Relaxed structures from a DFT study of one Cu atom on free-standing monolayer h-BN with a single B vacancy, at 4% biaxial tension

They can include metastable forms and reference structures, such as a clean host or a free molecule. Learned potentials proposed many of the starting structures, and made any amorphous part.

A slab (B35CuN36), relaxed in r2SCAN+rVV10:
72
Lattice="15.5963 0 0 -7.7981 13.5068 0 0 0 14" pbc="T T F"
B 5.232 0.001 6.659
B 7.797 0.002 6.655
B 10.362 0.001 6.659
N 2.615 1.51 6.695
N 5.21 1.504 6.663
N 7.797 1.503 6.658
N 10.384 1.504 6.664
N 12.98 1.51 6.695
B -1.329 2.327 6.711
B 1.327 2.327 6.711
B 3.909 2.258 6.671
B 6.502 2.255 6.66
B 9.092 2.255 6.66
B 11.685 2.258 6.671
N -1.322 3.813 6.665
N 1.319 3.813 6.665
N 3.907 3.762 6.663
N 6.501 3.754 6.66
N 9.093 3.754 6.66
N 11.687 3.762 6.663
B -0.001 4.539 6.662
B 2.616 4.532 6.659
B 5.203 4.505 6.66
B 7.797 4.503 6.66
B 10.391 4.505 6.66
B 12.978 4.532 6.659
N -2.606 6.019 6.655
N -0.001 6.025 6.654
N 2.604 6.019 6.655
N 5.199 6.002 6.658
N 7.797 5.999 6.66
N 10.395 6.002 6.658
B 6.498 6.748 6.66
B 9.096 6.748 6.66
B -1.303 6.764 6.653
B 1.301 6.764 6.653
B 3.9 6.753 6.655
B 11.694 6.753 6.655
N -3.889 8.242 6.655
N 3.887 8.242 6.655
N 6.494 8.242 6.664
N 9.101 8.242 6.664
N -1.297 8.256 6.653
N 1.295 8.256 6.653
B -2.592 8.998 6.653
B -0.001 9.005 6.653
B 2.59 8.998 6.653
B 5.181 8.975 6.659
B 7.797 8.992 6.671
B 10.413 8.975 6.659
N -5.158 10.457 6.665
N -2.581 10.495 6.654
N -0.001 10.502 6.653
N 2.579 10.495 6.654
N 5.156 10.457 6.665
N 7.797 10.487 6.695
B -6.448 11.194 6.712
B -3.869 11.238 6.662
B 3.867 11.238 6.662
B 6.446 11.194 6.712
B -1.291 11.252 6.653
B 1.289 11.252 6.653
N -3.837 12.744 6.665
N 3.835 12.744 6.665
N -1.284 12.753 6.655
N 1.282 12.753 6.655
B -5.121 13.494 6.712
B 5.118 13.494 6.712
N -0.001 1.744 6.82
N -6.289 12.635 6.82
N 6.287 12.635 6.821
Cu -0.001 0 7.347

A slab (B35N36, net moment 1 μB), relaxed in r2SCAN+rVV10:
71
Lattice="15.5963 0 0 -7.7981 13.5068 0 0 0 14" pbc="T T F"
B 2.654 0.038 0.018
B 5.219 0.03 0.023
B 7.791 0.032 0.024
B 10.364 0.033 0.021
B 12.93 0.046 0.017
N 2.608 1.54 0.017
N 5.201 1.533 0.022
N 7.79 1.532 0.023
N 10.377 1.535 0.021
N 12.967 1.546 0.017
N -0.016 1.826 0.013
B 1.331 2.331 0.017
B 3.904 2.288 0.02
B 6.494 2.284 0.022
B 9.084 2.285 0.022
B 11.672 2.292 0.019
B 14.243 2.337 0.016
N -1.328 3.838 0.019
N 1.307 3.833 0.019
N 3.899 3.789 0.02
N 6.493 3.783 0.022
N 9.086 3.783 0.022
N 11.679 3.792 0.021
B 5.196 4.534 0.021
B 7.789 4.531 0.022
B 10.383 4.535 0.022
B -2.625 4.559 0.021
B -0.009 4.564 0.02
B 2.606 4.556 0.02
N -2.612 6.048 0.024
N 2.596 6.046 0.022
N 5.192 6.031 0.021
N 7.79 6.028 0.022
N 10.388 6.032 0.023
N -0.008 6.053 0.023
B -3.908 6.782 0.024
B -1.308 6.793 0.024
B 1.294 6.793 0.023
B 3.893 6.783 0.022
B 6.491 6.776 0.021
B 9.089 6.775 0.022
N -3.896 8.272 0.025
N -1.303 8.286 0.026
N 1.291 8.287 0.025
N 3.884 8.275 0.022
N 6.488 8.271 0.02
N 9.094 8.269 0.021
B -5.192 9.006 0.023
B -2.599 9.028 0.025
B -0.006 9.035 0.025
B 2.587 9.03 0.023
B 5.181 9.01 0.02
B 7.791 9.014 0.02
N -5.168 10.489 0.022
N -2.589 10.525 0.026
N -0.006 10.533 0.026
N 2.579 10.528 0.023
N 5.16 10.498 0.019
N 7.793 10.509 0.017
B 6.475 11.226 0.017
B 9.116 11.217 0.018
B -3.88 11.268 0.023
B -1.298 11.282 0.025
B 1.286 11.283 0.024
B 3.869 11.273 0.02
N -6.254 12.631 0.016
N 6.25 12.647 0.014
N -3.854 12.774 0.022
N -1.293 12.783 0.025
N 1.281 12.784 0.023
N 3.843 12.778 0.019
